Relaxed structures: IrTl on amorphous HfO2

The learned potential PET-MAD made the oxide and the electrode by melting and quenching. DFT then relaxed the atoms toward forces of 0.1 eV/Å.

A periodic stack of oxide and electrode (Hf42Ir29O84Tl28), relaxed in r2SCAN:
183
Lattice="10.5 0 0 0 10.5 0 0 0 27.5317" pbc="T T T"
Hf 3.617 5.509 0
O 8.533 3.003 0.153
Hf 5.159 0.078 0.31
O 6.694 9.139 0.789
O 0.969 2.045 0.865
Hf 6.681 7.061 0.952
O 10.378 7.586 1.096
O 5.579 5.264 1.308
O 8.74 0.683 1.484
O 0.358 4.548 1.532
O 3.195 4.164 1.55
O 3.113 6.711 1.598
O 1.557 9.744 1.595
O 4.326 9.405 1.781
Hf 10.002 9.526 1.863
O 5.748 1.04 2.102
O 8.227 6.302 2.255
Hf 1.712 3.131 2.451
Hf 10.196 6.12 2.527
Hf 2.803 8.545 2.702
O 6.129 7.509 2.831
O 8.476 8.738 2.95
Hf 6.457 9.557 2.935
Hf 4.152 5.369 2.964
Hf 8.841 1.768 3.289
O 2.679 1.583 3.353
O 10.266 0.16 3.545
O 0.943 7.458 3.49
Hf 4.659 1.622 3.683
O 0.111 2.877 3.675
O 5.041 3.66 3.681
O 2.406 4.569 3.961
O 7.568 0.482 4.104
O 7.76 3.269 4.066
O 3.847 7.101 4.054
Hf 7.787 7.023 4.208
O 4.93 10.192 4.247
O 9.389 5.543 4.346
O 2.176 9.484 4.492
Hf 1.161 0.881 4.933
O 6.939 8.769 4.991
O 6.226 5.948 5.062
O 9.409 7.966 5.366
Hf 0.976 8.071 5.442
O 9.581 1.621 5.453
Hf 6.162 3.834 5.475
Hf 9.397 3.784 5.489
Hf 8.835 9.976 5.468
O 5.478 1.851 5.591
O 2.193 2.301 5.905
Hf 2.306 4.269 5.942
Hf 4.382 6.848 5.953
Hf 5.821 10.195 6.111
O 2.34 6.712 6.196
O 0.36 9.943 6.161
O 4.312 4.738 6.31
O 0.444 4.448 6.502
O 7.789 4.001 6.593
O 4.78 8.613 6.72
O 7.624 10.326 6.939
Tl 10.234 7.77 8.792
Tl 5.271 0.233 9.132
Tl 7.396 5.738 9.075
Tl 4.403 7.313 9.504
Tl 7.158 2.639 9.788
Tl 1.571 5.426 9.796
Tl 2.131 9.719 9.812
Tl 8.887 10.403 9.899
Tl 0.315 2.246 10.191
Tl 3.642 2.899 10.229
Ir 9.336 6.497 11.094
Tl 7.153 8.094 11.469
Ir 4.702 9.375 11.484
Ir 6.714 0.587 11.846
Ir 7.837 4.461 11.827
Ir 0.129 9.043 11.856
Tl 5.208 5.221 11.988
Ir 10.425 4.241 12.153
Ir 3.217 7.381 12.225
Ir 4.406 1.215 12.539
Ir 8.832 2.138 12.496
Ir 2.038 2.212 12.532
Ir 2.498 4.762 12.49
Ir 0.805 6.725 12.632
Ir 2.309 10.067 12.64
Ir 8.711 10.019 13.025
Ir 6.317 2.751 13.172
Ir 0.227 1.031 13.711
Tl 8.7 5.928 14.012
Ir 4.958 8.27 13.952
Ir 3.861 3.213 14.116
Ir 7.397 8.313 14.399
Ir 3.736 6.01 14.525
Ir 2.299 8.158 14.492
Ir 1.049 3.487 14.555
Ir 10.177 8.261 14.569
Ir 3.602 10.399 14.84
Ir 0.979 5.937 15.059
Tl 8.088 2.603 15.232
Tl 6.121 4.941 15.308
Tl 6.219 0.131 15.396
Ir 8.957 10.253 15.646
Ir 1.105 10.106 15.733
Ir 2.535 1.95 15.986
Ir 10.404 1.902 16.315
Tl 4.767 7.705 16.739
Tl 2.863 4.817 16.926
Tl 9.829 4.755 17.058
Tl 8.095 7.904 17.15
Tl 5.083 2.47 17.228
Tl 0.973 7.586 17.361
Tl 3.196 10.326 17.822
Tl 10.225 10.285 18.355
Tl 1.506 2.542 18.576
Tl 8.431 2.501 18.735
Tl 6.346 5.545 19.156
Tl 3.287 8.024 20.014
O 5.23 1.42 20.434
O 8.227 10.397 20.716
O 5.658 8.779 20.977
O 0.097 4.93 21.196
Hf 6.398 0.037 21.345
O 7.584 6.402 21.255
O 4.846 6.368 21.381
Hf 1.244 3.318 21.533
O 3.167 3.963 21.49
Hf 9.963 10.365 21.617
O 10.284 1.847 21.899
Hf 4.475 2.291 21.967
O 2.55 1.639 22.099
O 1.377 9.641 22.07
Hf 9.172 5.808 22.226
Hf 6.234 7.439 22.342
O 9.709 8.172 22.317
O 5.487 4.007 22.583
O 6.662 1.582 22.717
Hf 3.946 5.386 22.814
O 4.613 0.27 22.941
O 8.6 4.006 23.073
O 2.107 6.125 23.139
Hf 1.101 7.873 23.14
O 6.932 9.369 23.254
Hf 2.693 0.093 23.36
O 9.539 0.13 23.573
O 0.963 3.406 23.552
Hf 6.871 3.322 23.799
O 7.826 6.834 23.867
O 2.875 8.649 23.89
Hf 9.838 2.206 24.033
O 10.303 6.159 23.967
O 4.912 6.927 23.982
Hf 8.759 8.75 24.334
O 3.323 4.193 24.439
Hf 6.297 0.404 24.591
O 5.158 2.173 24.663
Hf 1.351 4.979 24.825
O 0.347 8.648 24.77
O 7.961 1.895 24.878
O 2.288 1.043 25.092
O 9.841 3.938 25.348
O 6.995 4.413 25.464
Hf 8.69 5.744 25.48
Hf 3.952 8.01 25.517
O 7.835 9.996 25.648
Hf 3.558 2.649 25.763
O 5.004 9.765 25.799
O 2.505 6.506 26.027
O 10.371 1.604 26.091
O 8.986 7.666 26.065
O 1.962 3.832 26.527
O 0.118 5.753 26.575
O 2.275 9.017 26.624
Hf 0.492 7.801 26.712
O 4.728 3.864 26.879
Hf 8.549 0.918 26.961
O 6.496 1.412 27.009
O 4.989 6.999 27.007
Hf 1.562 0.382 27.115
Hf 0.009 3.558 27.28
O 7.736 5.689 27.346
O 10.181 9.855 27.305
O 3.486 1.186 27.386
Hf 6.695 3.945 27.404

A periodic stack of oxide and electrode (Hf42Ir29O84Tl28), relaxed in r2SCAN:
183
Lattice="10.5 0 0 0 10.5 0 0 0 27.2599" pbc="T T T"
O 0.665 0.608 0
Hf 5.492 2.837 0.009
O 6.653 8.498 0.17
O 9.251 7.735 0.312
O 4.59 0.95 0.406
Hf 7.576 10.289 0.415
O 7.164 1.703 0.807
O 0.985 5.466 0.91
Hf 2.447 7.179 0.874
O 3.778 8.79 0.984
O 3.819 3.195 1.363
O 9.245 10.114 1.613
O 2.285 0.737 1.727
O 9.458 2.924 1.805
O 6.838 6.534 1.812
Hf 5.442 8.079 1.831
Hf 0.246 1.123 1.914
O 6.082 3.759 1.923
O 4.079 6.357 1.858
O 1.285 8.164 2.075
O 6.512 9.807 2.214
Hf 9.855 8.148 2.291
Hf 4.057 1.335 2.355
Hf 0.142 4.537 2.552
O 9.319 6.128 2.62
Hf 7.535 2.62 2.694
Hf 4.186 4.551 2.786
O 0.96 2.669 3.155
O 2.183 5.001 3.322
O 0.432 10.462 3.633
O 5.942 1.404 3.653
Hf 7.438 6.238 3.733
O 3.672 10.346 3.731
O 8.385 8.288 3.792
O 8.527 1.172 3.907
O 8.084 4.188 3.937
O 3.652 2.704 3.953
O 5.835 7.853 3.951
Hf 7.185 10.106 4.137
O 5.508 5.085 4.308
O 0.423 7.769 4.28
O 0.2 4.773 4.696
Hf 2.006 9.515 4.704
O 3.026 7.673 4.774
Hf 1.799 3.135 4.899
Hf 1.663 6.193 5.157
Hf 10.034 0.721 5.324
Hf 4.312 1.002 5.42
O 2.021 1.222 5.417
O 8.438 6.327 5.541
O 5.851 10.051 5.624
Hf 9.624 8.038 5.748
Hf 4.759 8.215 5.672
O 8.569 9.87 5.77
O 10.129 2.636 5.898
Hf 8.863 4.293 5.87
O 2.861 4.695 5.878
O 0.532 9.618 6.143
O 3.452 9.747 6.232
Hf 5.106 4.591 6.25
O 4.694 2.577 6.516
O 7.031 4.099 6.576
O 0.505 6.808 6.647
O 5.091 6.597 6.685
Tl 7.251 1.526 7.724
Tl 9.844 5.114 8.63
Tl 2.061 7.805 8.623
Tl 1.714 2.731 8.781
Tl 4.032 4.882 9.528
Tl 8.192 8.092 9.499
Tl 5.053 1.198 9.802
Tl 5.143 8.446 9.821
Tl 0.356 10.431 10.282
Tl 8.757 2.409 10.439
Tl 7.091 5.218 10.555
Ir 0.059 7.638 10.774
Ir 0.419 5.09 11.081
Ir 3.003 2.211 11.232
Ir 2.405 6.632 11.3
Ir 0.542 2.705 11.957
Ir 6.833 7.625 12.189
Tl 6.985 10.399 12.219
Ir 2.611 4.378 12.347
Ir 4.726 5.805 12.266
Ir 4.206 8.337 12.432
Ir 4.356 0.42 12.547
Ir 9.114 6.086 12.536
Ir 1.81 0.506 12.722
Tl 5.283 3.059 12.72
Ir 1.459 8.531 12.697
Ir 9.519 0.692 12.833
Ir 9.255 8.685 12.794
Ir 6.907 5.193 13.492
Ir 0.452 4.628 13.834
Tl 8.473 3.009 13.918
Ir 2.769 6.692 13.996
Ir 0.625 2.087 14.419
Ir 0.051 7.169 14.497
Ir 5.334 7.221 14.451
Ir 7.912 7.38 14.606
Ir 3.376 9.305 14.641
Ir 0.652 9.961 14.802
Tl 3.224 3.752 15.128
Tl 5.498 0.759 15.206
Tl 8.371 10.163 15.4
Ir 2.709 1.106 15.475
Ir 9.011 5.187 15.61
Ir 1.761 8.019 16.142
Tl 6.281 5.113 16.285
Ir 1.116 5.536 16.256
Ir 3.702 6.123 16.422
Tl 0.754 2.741 17.119
Tl 4.9 8.605 17.06
Tl 8.02 2.389 17.28
Tl 8.863 7.652 17.278
Tl 0.459 10.125 17.778
Tl 3.584 0.975 17.998
Tl 9.755 5.066 18.471
Tl 3.363 4.275 18.563
Tl 1.986 7.311 18.852
Tl 6.191 6.525 19.407
O 8.817 2.445 20.594
O 6.814 10.022 20.596
O 1.779 2.115 20.723
Hf 3.611 1.565 21.009
O 5.584 2.31 20.985
O 4.68 7.68 21.129
O 4.912 4.974 21.312
O 0.347 10.345 21.342
Hf 7.341 1.26 21.392
Hf 8.545 4.337 21.507
O 2.097 5.572 21.487
O 7.537 6.068 21.499
O 3.758 10.268 21.625
Hf 0.108 1.818 21.717
Hf 5.48 9.348 21.848
O 10.434 4.029 21.859
O 9.895 7.19 22.066
Hf 3.725 6.34 22.223
Hf 5.353 3.667 22.634
Hf 0.265 8.962 22.649
O 7.38 3.195 22.73
O 8.852 0.932 22.784
Hf 0.635 5.707 22.777
O 3.771 2.334 22.893
O 6.269 0.509 23.012
O 1.907 7.675 22.958
Hf 8.04 7.055 23.184
O 6.341 8.28 23.401
O 0.971 1.961 23.556
O 3.799 4.669 23.644
O 8.944 5.213 23.562
O 9.03 8.816 23.72
O 6.266 5.135 24.06
O 4.159 7.128 24.202
O 1.404 4.683 24.301
Hf 7.597 0.933 24.491
Hf 2.602 2.968 24.463
O 0.796 9.611 24.558
O 9.036 2.409 25.025
Hf 7.838 4.043 24.98
O 0.343 6.909 24.989
Hf 2.37 7.934 24.958
O 6.471 2.456 25.263
O 7.882 7.383 25.35
Hf 0.249 1.31 25.417
Hf 4.67 5.376 25.375
Hf 5.678 8.507 25.363
O 2.477 1.207 25.533
O 3.819 9.285 25.556
Hf 9.757 8.508 25.674
O 6.543 10.273 25.764
O 4.026 3.542 25.953
O 9.01 10.462 25.958
O 0.895 3.143 26.138
Hf 0.59 5.086 26.181
O 2.674 6.236 26.224
O 9.038 5.078 26.382
O 5.464 6.826 26.495
O 6.519 4.61 26.608
O 1.58 8.594 26.767
Hf 7.524 6.444 27.139
Hf 2.734 10.444 27.064

A periodic stack of oxide and electrode (Hf42Ir29O84Tl28), relaxed in r2SCAN:
183
Lattice="10.5 0 0 0 10.5 0 0 0 27.4443" pbc="T T T"
O 6.293 0.911 0.083
O 0.996 0.725 0.202
Hf 2.663 10.084 0.153
Hf 0.942 4.297 0.322
O 7.729 3.007 0.724
Hf 5.912 9.574 0.928
O 9.588 6.055 1.103
O 10.186 3.133 1.336
O 7.013 5.486 1.269
O 1.757 6.041 1.273
O 4.814 2.848 1.489
O 4.338 6.186 1.539
Hf 10.065 0.881 1.585
O 2.51 3.647 1.602
O 7.326 8.016 1.611
O 3.944 0.211 1.676
O 9.803 9.286 1.669
O 2.013 9.035 1.839
Hf 6.53 1.881 1.882
Hf 0.454 7.632 1.953
Hf 8.609 4.378 2.069
O 7.32 0.012 2.169
O 5.057 8.544 2.513
O 1.308 1.126 2.637
Hf 6.075 6.675 2.675
Hf 3.366 2.068 2.887
Hf 3.078 5.372 2.981
O 8.074 2.533 3.184
Hf 8.306 9.18 3.329
Hf 3.364 9.139 3.386
O 2.218 7.287 3.464
O 5.354 1.471 3.573
O 9.637 0.338 3.715
O 9.804 4.853 3.673
O 7.121 5.041 3.679
O 9.886 7.629 3.733
O 4.045 3.764 3.936
O 4.659 6.335 4.163
O 7.31 7.626 4.155
O 3.193 0.468 4.258
Hf 1.023 0.702 4.587
O 1.823 2.646 4.574
O 1.882 5.189 4.716
Hf 8.62 6.162 4.868
O 7.35 10.387 4.882
Hf 8.335 1.669 4.964
O 1.436 9.242 4.985
O 4.649 8.998 5.166
Hf 5.21 0.571 5.345
Hf 1.391 7.203 5.345
Hf 0.218 3.985 5.463
Hf 6.418 4.234 5.456
O 10.203 1.904 5.705
O 8.529 3.984 5.683
O 6.588 2.228 5.832
Hf 3.194 3.566 5.923
O 10.278 6.131 6.049
Hf 4.905 7.093 6.032
O 6.94 6.066 6.151
O 4.014 1.839 6.34
O 4.717 4.818 6.405
O 2.985 7.115 6.474
O 1.527 3.857 6.981
Tl 6.27 9.261 8
Tl 9.645 10.171 8.315
Tl 7.112 1.561 9.039
Tl 8.785 4.228 9.057
Tl 0.992 2.642 9.161
Tl 0.966 6.592 9.182
Tl 5.475 5.902 9.278
Tl 8.305 7.657 9.762
Tl 4.134 1.872 10.003
Tl 1.841 10.025 10.176
Ir 6.413 3.666 10.676
Tl 6.062 9.539 11.055
Tl 2.604 4.785 11.291
Ir 8.044 5.505 11.431
Tl 9.215 0.572 11.469
Tl 3.586 7.819 11.588
Tl 0.033 7.886 12.039
Ir 6.47 1.493 12.217
Tl 10.145 3.748 12.18
Ir 5.497 5.719 12.274
Ir 4.606 3.268 12.567
Ir 7.429 7.625 12.721
Tl 2.533 1.486 12.81
Ir 7.179 3.796 13.272
Ir 1.005 5.82 13.691
Ir 6.467 9.821 13.823
Ir 0.041 1.491 13.915
Ir 3.494 5.286 14.021
Ir 8.906 5.788 13.989
Ir 9.192 9.643 13.969
Ir 7.977 1.466 14.232
Ir 5.139 7.677 14.166
Ir 2.601 7.756 14.296
Ir 5.169 1.655 14.53
Ir 3.864 9.957 14.605
Ir 1.262 9.925 14.818
Ir 1.614 3.573 14.95
Ir 6.101 5.439 14.913
Ir 9.383 3.409 15.109
Ir 10.496 7.743 15.08
Ir 7.665 7.765 15.222
Ir 2.876 1.444 15.833
Ir 4.176 3.708 15.796
Ir 6.83 3.099 15.923
Ir 0.115 5.418 16.156
Ir 8.061 5.404 16.539
Tl 7.111 0.047 16.583
Tl 10.376 0.846 16.812
Tl 2.716 6.284 16.799
Tl 5.628 7.742 17.172
Tl 2.698 9.525 17.513
Tl 9.514 7.55 17.832
Tl 1.631 3.394 17.861
Tl 4.703 1.737 18.115
Tl 5.671 4.772 18.186
Tl 8.707 3.269 18.258
Tl 8.643 10.278 19.605
O 0.829 6.673 20.897
O 4.003 4.37 20.972
O 3.937 7.943 21.016
O 0.593 10.149 21.143
O 1.128 3.001 21.286
O 6.47 6.223 21.389
O 9.226 4.664 21.515
O 6.386 2.748 21.652
Hf 0.69 4.866 21.767
Hf 4.328 6.146 21.833
O 8.933 8.34 21.834
Hf 0.443 8.279 21.901
Hf 0.437 1.355 22.121
O 6.252 9.882 22.131
O 3.488 0.946 22.241
Hf 7.416 4.519 22.157
Hf 4.401 2.94 22.288
Hf 4.113 9.412 22.326
O 8.994 1.387 22.366
Hf 7.161 7.891 22.461
Hf 7.049 1.208 22.949
O 2.558 5.665 22.853
O 2.162 8.902 23.074
O 5.298 4.752 23.264
O 5.09 7.583 23.284
O 7.825 6.041 23.624
O 5.293 1.771 23.832
O 0.367 4.621 23.764
O 0.138 7.367 23.809
O 1.254 1.455 23.944
O 7.518 3.401 24.017
O 3.211 3.228 24.057
O 7.213 8.608 24.344
O 4.42 9.84 24.361
Hf 3.375 1.13 24.487
Hf 2.237 4.899 24.674
O 7.613 0.711 24.854
Hf 9.601 5.881 24.853
Hf 6.389 4.847 24.983
Hf 1.454 8.472 24.956
O 10.296 9.897 24.971
O 3.11 7.127 25.238
Hf 5.33 8.268 25.206
O 2.2 10.252 25.569
Hf 8.489 9.559 25.69
Hf 0.348 1.34 25.79
O 9.542 2.783 25.81
O 8.149 5.138 26.124
O 0.738 5.56 26.094
O 5.887 6.487 26.127
O 9.162 7.579 26.081
O 5.772 3.411 26.22
Hf 7.671 2.243 26.257
O 1.714 3.02 26.403
O 3.747 1.312 26.534
O 3.336 4.971 26.545
O 6.85 8.776 26.766
O 9.017 0.617 27.067
O 1.611 8.197 27.056
Hf 3.974 3.14 27.178
O 4.296 8.69 27.162
Hf 3.183 6.849 27.323
Hf 7.74 6.791 27.341

A periodic stack of oxide and electrode (Hf42Ir29O84Tl28), relaxed in r2SCAN:
183
Lattice="10.5 0 0 0 10.5 0 0 0 27.3727" pbc="T T T"
O 9.463 0.583 0.062
O 8.913 8.584 0.14
O 4.696 0.791 0.321
Hf 5.47 4.737 0.254
Hf 3.162 7.413 0.4
Hf 3.099 2.308 0.526
Hf 7.23 7.453 0.717
O 1.16 1.679 0.809
O 7.106 0.033 1.092
O 8.995 6.275 1.08
O 8.932 3.135 1.153
O 1.377 6.82 1.369
O 3.034 9.252 1.411
Hf 7.062 2.129 1.64
O 3.877 5.874 1.632
O 5.365 8.027 1.602
O 5.17 3.205 1.709
O 6.634 5.675 1.85
O 0.572 9.751 1.782
Hf 4.975 10.095 1.883
Hf 9.076 9.841 2.005
O 2.629 3.686 2.072
Hf 8.778 4.796 2.36
O 3.277 1.215 2.457
O 7.84 8.286 2.562
Hf 1.917 5.545 2.799
O 8.578 1.012 2.927
O 0.168 4.333 2.95
O 5.805 1.15 3.095
O 7.449 3.45 3.127
Hf 2.04 10.252 3.129
Hf 5.181 6.272 3.187
Hf 4.05 2.993 3.454
O 4.219 9.726 3.804
O 0.861 1.168 3.994
O 3.308 6.618 4.05
O 9.605 9.298 4.117
O 8.389 5.763 4.215
O 5.375 4.527 4.27
O 0.782 6.368 4.438
Hf 0.657 3.072 4.497
O 2.503 4.137 4.516
Hf 7.773 8.095 4.528
O 5.8 7.535 4.644
Hf 8.8 0.8 4.939
O 1.969 9.11 4.929
O 9.224 2.839 4.977
Hf 5.452 0.556 5.097
Hf 7.223 3.771 5.115
O 7.237 9.918 5.054
O 4.123 1.996 5.178
Hf 3.915 8.349 5.398
O 6.988 1.863 5.658
Hf 2.105 5.762 5.917
Hf 0.199 8.759 5.897
Hf 9.577 5.748 5.956
O 8.904 7.691 6.119
O 0.523 4.347 6.166
O 9.949 0.014 6.392
O 4.707 9.778 6.435
O 7.961 4.802 6.626
O 3.504 6.942 6.727
Tl 2.065 1.811 6.948
O 0.671 6.906 6.859
Tl 5.528 6.114 8.386
Tl 8.402 10.422 8.701
Tl 2.182 4.548 9.074
Tl 1.122 8.913 9.222
Tl 10.4 2.167 9.543
Tl 3.166 1.049 9.551
Tl 5.5 9.435 9.636
Tl 9.278 5.36 10.885
Tl 3.955 7.063 11.08
Tl 4.514 3.617 11.215
Tl 9.252 8.743 11.402
Tl 7.307 1.317 11.618
Ir 1.788 2.695 11.615
Ir 1.609 5.364 11.642
Ir 1.549 8.074 11.816
Ir 1.828 0.126 11.862
Ir 4.576 0.619 11.899
Ir 9.991 1.269 12.153
Tl 6.024 9.058 12.981
Ir 10.433 3.792 13.149
Tl 6.364 4.979 13.187
Ir 0.032 6.541 13.338
Ir 8.015 7.29 13.542
Ir 3.241 9.308 13.623
Ir 2.978 1.557 13.744
Ir 2.433 4.07 13.685
Ir 2.674 6.581 13.712
Ir 5.638 2.142 13.773
Ir 0.676 9.324 13.906
Ir 8.741 10.115 13.951
Ir 8.42 2.331 14.139
Ir 0.343 1.411 14.551
Ir 8.756 4.978 14.593
Ir 4.426 4.298 15.318
Ir 9.668 7.823 15.421
Tl 4.84 6.958 15.519
Ir 6.859 0.663 15.598
Ir 7.138 8.633 15.624
Ir 4.74 9.654 15.693
Ir 6.796 3.369 15.847
Ir 1.788 8.056 15.789
Ir 2.262 0.144 15.896
Ir 4.499 1.728 16.035
Ir 2.093 2.783 15.969
Tl 1.982 5.447 16.402
Tl 9.81 3.313 16.611
Tl 9.698 10.417 16.779
Tl 7.506 5.952 16.875
Tl 10.481 7.186 18.092
Tl 3.256 8.899 18.107
Tl 6.731 1.708 18.19
Tl 4.131 3.593 18.171
Tl 1.72 1.249 18.395
Tl 7.187 8.991 18.522
Tl 5.236 6.326 18.956
Tl 10.372 3.877 19.553
O 9.217 1.803 20.152
O 0.113 9.059 20.46
Hf 10.409 0.419 20.928
Hf 7.504 2.168 21.311
O 5.562 2.389 21.275
O 7.829 4.083 21.294
O 1.668 6.293 21.474
O 5.692 6.015 21.628
O 3.727 8.375 21.576
Hf 0.003 7.474 21.694
O 3.23 4.381 21.84
O 8.393 7.71 21.811
O 6.195 10.058 21.79
Hf 3.797 6.45 21.939
O 8.767 0.24 22.111
O 3.184 1.104 22.126
Hf 1.234 4.457 22.443
Hf 7.567 5.789 22.368
O 9.793 5.658 22.533
Hf 4.335 9.971 22.51
Hf 4.274 2.836 22.645
O 0.661 0.884 22.735
Hf 7.462 9.142 22.974
O 10.292 3.276 23.34
O 0.642 8.266 23.304
O 7.556 2.078 23.364
O 6.872 7.254 23.79
Hf 9.481 1.392 23.856
O 2.453 3.134 23.909
O 3.727 6.751 23.951
Hf 2.172 1.091 24.131
O 2.821 9.624 24.069
O 4.368 1.233 24.217
O 5.184 3.844 24.16
O 7.729 4.744 24.162
O 1.352 5.447 24.157
O 5.509 9.285 24.161
Hf 9.661 4.906 24.635
O 8.537 10.041 24.555
Hf 1.971 7.816 24.663
Hf 6.798 2.999 25.034
O 9.714 6.834 25.225
Hf 5.501 7.332 25.249
O 0.422 1.047 25.369
O 8.94 2.725 25.474
Hf 2.874 4.62 25.468
O 6.522 1.013 25.776
Hf 4.667 10.467 25.751
O 3.871 8.483 26.146
O 2.72 0.713 26.248
O 1.947 6.373 26.322
O 4.302 5.959 26.405
O 1.077 8.608 26.384
Hf 7.885 10.184 26.432
O 6.431 8.767 26.524
O 1.736 3.454 26.594
O 4.177 3.475 26.641
O 10.132 4.787 26.638
O 6.682 6.198 26.614
Hf 10.397 6.842 27.042
Hf 10.261 2.79 27.06
O 6.805 3.351 27.102
Hf 0.964 10.452 27.147

A periodic stack of oxide and electrode (Hf42Ir29O84Tl28), relaxed in r2SCAN:
183
Lattice="10.5 0 0 0 10.5 0 0 0 27.5719" pbc="T T T"
Hf 6.161 3.863 0.074
Hf 1.354 1.299 0.231
O 8.058 5.118 0.55
Hf 0.07 8.502 0.6
O 9.9 1.958 0.738
Hf 7.99 1.071 0.754
O 6.006 1.971 1.086
O 1.425 9.983 1.157
O 0.13 4.557 1.323
O 9.196 9.812 1.336
O 1.647 7.558 1.563
O 7.044 7.206 1.683
O 2.574 5.226 1.818
O 4.155 9.467 1.781
O 6.855 10.086 1.896
O 5.874 4.56 1.994
O 1.538 2.17 2.14
O 9.741 7.282 2.055
O 8.069 2.923 2.219
Hf 10.078 3.027 2.634
Hf 7.694 5.344 2.596
Hf 0.943 5.965 2.701
Hf 8.191 8.571 2.752
Hf 2.429 9.001 2.794
Hf 5.863 2.801 3.049
O 4.244 1.318 3.086
Hf 5.449 10.199 3.306
O 9.571 4.92 3.546
O 1.657 0.076 3.837
Hf 2.535 2.103 3.827
O 1.349 3.918 4.024
O 7.94 6.752 4.035
O 1.608 7.493 4.124
O 6.617 1.306 4.226
O 9.582 1.885 4.213
O 4.031 8.989 4.238
O 4.252 3.428 4.295
O 9.288 9.351 4.318
O 7.131 4.075 4.385
O 6.68 8.933 4.373
Hf 0.02 0.294 5.099
Hf 8.823 5.653 5.479
O 1.426 1.877 5.65
Hf 7.823 2.361 5.598
O 5.362 6.046 5.742
O 0.344 5.825 5.84
Hf 4.888 7.945 5.761
Hf 1.002 3.859 5.993
Hf 4.782 4.205 6.026
Hf 7.943 9.105 6.033
O 9.306 3.725 6.204
Hf 1.298 7.645 6.16
O 8.626 0.543 6.295
O 0.64 9.442 6.431
O 8.769 7.378 6.499
O 2.85 4.227 6.573
O 6.223 2.969 6.655
O 3.157 7.793 6.688
O 6.153 8.888 6.895
Tl 2.978 0.636 7.681
Tl 6.1 0.658 8.898
Tl 0.846 7.23 9.251
Tl 8.927 5.161 9.415
Tl 3.794 5.382 9.613
Tl 8.862 2.037 9.85
Tl 3.978 8.712 9.793
Tl 8.486 9.208 9.764
Tl 1.739 3.097 9.898
Tl 1.131 10.479 10.09
Tl 6.443 6.954 10.686
Tl 6.023 3.487 10.851
Ir 2.533 7.124 11.569
Tl 4.268 0.726 11.67
Ir 0.106 5.977 11.72
Ir 10.422 8.571 11.769
Ir 10.242 3.495 11.938
Ir 6.984 0.847 11.988
Ir 9.804 0.732 12.259
Ir 8.15 5.247 12.288
Ir 2.113 4.543 12.386
Ir 1.783 1.753 12.549
Ir 4.544 5.639 12.535
Ir 8.008 9.131 12.678
Ir 2.108 9.61 12.791
Ir 8.009 2.865 13.105
Ir 4.22 3.22 13.301
Ir 6.456 7.205 13.521
Ir 3.949 7.919 13.602
Ir 9.213 7.056 13.702
Ir 1.293 7.34 13.778
Ir 6.304 4.488 13.981
Ir 5.789 9.807 13.986
Ir 10.273 2.219 14.282
Ir 10.354 9.525 14.29
Ir 8.228 0.595 14.378
Ir 3.536 0.775 14.485
Ir 5.963 1.853 14.593
Ir 2.168 3.145 14.791
Tl 10.457 4.892 14.839
Tl 3.088 5.827 15.368
Ir 7.867 8.669 15.356
Ir 2.251 9.007 15.537
Ir 1.358 0.864 15.794
Tl 6.827 6.017 16.208
Tl 8.104 3.073 16.254
Tl 4.909 8.543 16.338
Tl 4.517 3.39 16.516
Tl 10.389 7.626 16.544
Tl 9.373 0.293 17.06
Tl 5.957 0.712 17.242
Tl 1.321 3.083 17.6
Tl 2.688 7.27 18.185
Tl 7.576 8.315 18.219
Tl 1.965 10.31 18.217
Tl 9.408 5.126 18.676
Tl 4.57 4.934 19.581
O 7.126 5.192 20.232
O 2.667 1.958 20.957
O 0.513 6.249 20.959
Hf 7.158 6.989 21.154
O 5.195 7.183 21.239
O 9.437 3.855 21.326
Hf 2.03 0.139 21.374
O 7.576 1.56 21.446
O 0.03 10.055 21.446
O 8.847 8.116 21.461
O 2.317 8.564 21.533
Hf 7.509 3.651 21.615
O 4.112 10.334 21.607
O 5.353 2.992 21.683
O 6.608 9.546 21.741
Hf 0.352 8.001 21.816
Hf 0.587 4.602 22.056
Hf 5.771 0.922 22.221
O 2.752 4.881 22.187
Hf 8.511 10.147 22.306
Hf 4.284 8.481 22.35
Hf 3.42 2.968 22.454
O 7.406 5.797 22.708
O 1.23 2.82 22.884
O 1.833 0.167 23.463
O 9.376 1.077 23.641
O 7.612 3.488 23.617
O 4.36 1.596 23.672
O 0.661 5.549 23.821
O 0.434 8.118 23.816
O 6.927 0.629 23.855
O 3.074 7.672 23.97
O 8.477 9.06 23.968
O 4.861 5.821 24.088
O 5.242 8.912 24.111
Hf 2.792 5.544 24.157
Hf 0.549 1.669 24.334
Hf 6.785 5.222 24.531
O 3.101 3.6 24.585
Hf 1.84 9.195 24.945
Hf 7.919 2.054 25.053
O 6.863 7.285 25.142
Hf 6.988 9.473 25.155
Hf 10.116 6.832 25.307
O 9.794 2.868 25.382
O 6.044 3.301 25.483
Hf 4.718 7.394 25.525
Hf 4.312 2.251 25.644
O 8.577 5.418 25.634
O 0.981 0.39 25.931
O 5.531 0.619 26.052
O 3.137 6.107 26.127
O 3.448 8.987 26.232
O 0.885 8.131 26.31
O 8.056 0.343 26.405
O 0.52 5.57 26.556
O 5.838 5.686 26.652
O 9.016 7.862 26.797
O 5.927 8.565 26.949
O 7.88 2.837 27.017
O 1.347 3.158 26.956
Hf 9.726 4.034 27.078
O 3.291 1.154 27.157
O 4.127 3.664 27.264
Hf 7.346 6.902 27.276
Hf 2.419 4.781 27.508
Hf 4.549 10.08 27.452
